Relaxed crystal structures

Ba3PbO (Pm-3m), relaxed in r2SCAN:
{"group": "Pm-3m", "cell": {"a": 5.489}, "sites": [["Pb", "1a", 0, 0, 0], ["O", "1b", 0.5, 0.5, 0.5], ["Ba", "3c", 0, 0.5, 0.5]]}

BaTl3 (Pm-3m), relaxed in r2SCAN:
{"group": "Pm-3m", "cell": {"a": 5.092}, "sites": [["Ba", "1a", 0, 0, 0], ["Tl", "3c", 0, 0.5, 0.5]]}

Ba3BiO (Pm-3m), relaxed in r2SCAN:
{"group": "Pm-3m", "cell": {"a": 5.448}, "sites": [["Bi", "1a", 0, 0, 0], ["O", "1b", 0.5, 0.5, 0.5], ["Ba", "3c", 0, 0.5, 0.5]]}

Ba3TlH (Pm-3m), relaxed in r2SCAN:
{"group": "Pm-3m", "cell": {"a": 5.614}, "sites": [["Tl", "1a", 0, 0, 0], ["H", "1b", 0.5, 0.5, 0.5], ["Ba", "3c", 0, 0.5, 0.5]]}

NaBa3N (Pm-3m), relaxed in r2SCAN:
{"group": "Pm-3m", "cell": {"a": 5.763}, "sites": [["Na", "1a", 0, 0, 0], ["N", "1b", 0.5, 0.5, 0.5], ["Ba", "3c", 0, 0.5, 0.5]]}

BaPb3 (Pm-3m), relaxed in r2SCAN:
{"group": "Pm-3m", "cell": {"a": 5.109}, "sites": [["Ba", "1a", 0, 0, 0], ["Pb", "3c", 0, 0.5, 0.5]]}

Ba3GeO (Pm-3m), relaxed in r2SCAN:
{"group": "Pm-3m", "cell": {"a": 5.374}, "sites": [["Ge", "1a", 0, 0, 0], ["O", "1b", 0.5, 0.5, 0.5], ["Ba", "3c", 0, 0.5, 0.5]]}

BaTl (Pm-3m), relaxed in HSE06:
{"group": "Pm-3m", "cell": {"a": 4.287}, "sites": [["Ba", "1a", 0, 0, 0], ["Tl", "1b", 0.5, 0.5, 0.5]]}
